Relaxed crystal structures

Na2InO2F (Pmmn), relaxed in r2SCAN:
{"group": "Pmmn", "origin": 2, "cell": {"a": 3.217, "b": 4.574, "c": 9.972}, "sites": [["Na", "2a", 0.25, 0.25, 0.085], ["Na", "2a", 0.25, 0.25, 0.7603], ["In", "2a", 0.25, 0.25, 0.4078], ["O", "2b", 0.25, 0.75, 0.4375], ["O", "2b", 0.25, 0.75, 0.731], ["F", "2b", 0.25, 0.75, 0.079]]}

Na2InO2F (P-3m1), relaxed in r2SCAN:
{"group": "P-3m1", "cell": {"a": 3.242, "c": 8.096}, "sites": [["In", "1a", 0, 0, 0], ["O", "2d", "1/3", "2/3", 0.144], ["Na", "2d", "2/3", "1/3", 0.3357], ["F", "1b", 0, 0, 0.5]]}

Na2InO2F (P63/mmc), relaxed in r2SCAN:
{"group": "P6_3/mmc", "cell": {"a": 3.23, "c": 16.436}, "sites": [["In", "2a", 0, 0, 0], ["O", "4f", "1/3", "2/3", 0.0712], ["Na", "4f", "2/3", "1/3", 0.1659], ["F", "2b", 0, 0, 0.25]]}

Na2LuScO4 (R-3m), relaxed in r2SCAN:
{"group": "R-3m", "cell": {"a": 3.238, "c": 32.634}, "sites": [["Lu", "3a", 0, 0, 0], ["O", "6c", 0, 0, 0.3697], ["Na", "6c", 0, 0, 0.2484], ["O", "6c", 0, 0, 0.1336], ["Sc", "3b", 0, 0, 0.5]]}

Na3Al2O4F (R-3m), relaxed in r2SCAN:
{"group": "R-3m", "cell": {"a": 2.896, "c": 40.173}, "sites": [["Na", "3a", 0, 0, 0], ["O", "6c", 0, 0, 0.2926], ["Al", "6c", 0, 0, 0.3988], ["O", "6c", 0, 0, 0.0903], ["Na", "6c", 0, 0, 0.2024], ["F", "3b", 0, 0, 0.5]]}

Na3LuO2F2 (R-3m), relaxed in r2SCAN:
{"group": "R-3m", "cell": {"a": 3.301, "c": 32.206}, "sites": [["Lu", "3a", 0, 0, 0], ["O", "6c", 0, 0, 0.3695], ["Na", "6c", 0, 0, 0.2481], ["F", "6c", 0, 0, 0.126], ["Na", "3b", 0, 0, 0.5]]}

Na3InO2F2 (R-3m), relaxed in r2SCAN:
{"group": "R-3m", "cell": {"a": 3.242, "c": 32.248}, "sites": [["In", "3a", 0, 0, 0], ["O", "6c", 0, 0, 0.3695], ["Na", "6c", 0, 0, 0.2491], ["F", "6c", 0, 0, 0.1255], ["Na", "3b", 0, 0, 0.5]]}

Na4LuO2F3 (R-3m), relaxed in r2SCAN:
{"group": "R-3m", "cell": {"a": 3.295, "c": 40.109}, "sites": [["Lu", "3a", 0, 0, 0], ["O", "6c", 0, 0, 0.3043], ["Na", "6c", 0, 0, 0.4018], ["F", "6c", 0, 0, 0.1013], ["Na", "6c", 0, 0, 0.1994], ["F", "3b", 0, 0, 0.5]]}
